Relaxed point defects in PtFe3 (Pm-3n)

Each is one defect in a periodic cell, named by the atoms that it adds and removes. Nearby atoms may have rearranged, and its site needn't be the most stable one. Unless it was free, the lattice is the bulk crystal's, which may come from another functional.

One Fe vacancy (Fe47Pt16, net moment 145.6 μB), relaxed in r2SCAN:
63
Lattice="9.4477 0 0 0 9.4477 0 0 0 9.4477" pbc="T T T"
Pt 0.001 0 0.005
Pt 4.706 0 0.012
Fe 2.344 1.187 0.002
Fe 7.078 1.182 0.003
Fe 2.359 3.547 0
Fe 7.087 3.543 0.004
Pt -0.001 4.724 -0.001
Pt 4.724 4.724 0
Fe 2.359 5.9 0
Fe 7.087 5.904 0.004
Fe 2.344 8.261 0.002
Fe 7.078 8.266 0.003
Fe 0.018 2.36 1.175
Fe 4.732 2.359 1.18
Fe 0.018 7.088 1.175
Fe 4.732 7.089 1.18
Fe 3.409 0 2.362
Fe 5.905 0 2.362
Fe 8.401 0 2.362
Pt 7.104 2.35 2.362
Pt 2.361 2.357 2.362
Fe 1.162 4.724 2.362
Fe 3.532 4.724 2.362
Fe 5.898 4.724 2.362
Fe 8.264 4.724 2.362
Pt 2.361 7.091 2.362
Pt 7.104 7.098 2.362
Fe 0.018 2.36 3.548
Fe 4.732 2.359 3.544
Fe 0.018 7.088 3.548
Fe 4.732 7.089 3.544
Pt 0.001 0 4.718
Pt 4.706 0 4.712
Fe 2.344 1.187 4.722
Fe 7.078 1.182 4.721
Fe 2.359 3.547 4.724
Fe 7.087 3.543 4.72
Pt -0.001 4.724 4.725
Pt 4.724 4.724 4.723
Fe 2.359 5.9 4.724
Fe 7.087 5.904 4.72
Fe 2.344 8.261 4.722
Fe 7.078 8.266 4.721
Fe 0.003 2.362 5.909
Fe 4.723 2.358 5.905
Fe 0.003 7.086 5.909
Fe 4.723 7.089 5.905
Fe 1.2 0 7.086
Fe 3.545 0 7.086
Fe 5.911 0 7.086
Fe 8.277 0 7.086
Pt 2.363 2.363 7.086
Pt 7.086 2.362 7.086
Fe 1.181 4.724 7.086
Fe 3.542 4.724 7.086
Fe 5.905 4.724 7.086
Fe 8.267 4.724 7.086
Pt 2.363 7.085 7.086
Pt 7.086 7.086 7.086
Fe 0.003 2.362 8.262
Fe 4.723 2.358 8.266
Fe 0.003 7.086 8.262
Fe 4.723 7.089 8.266
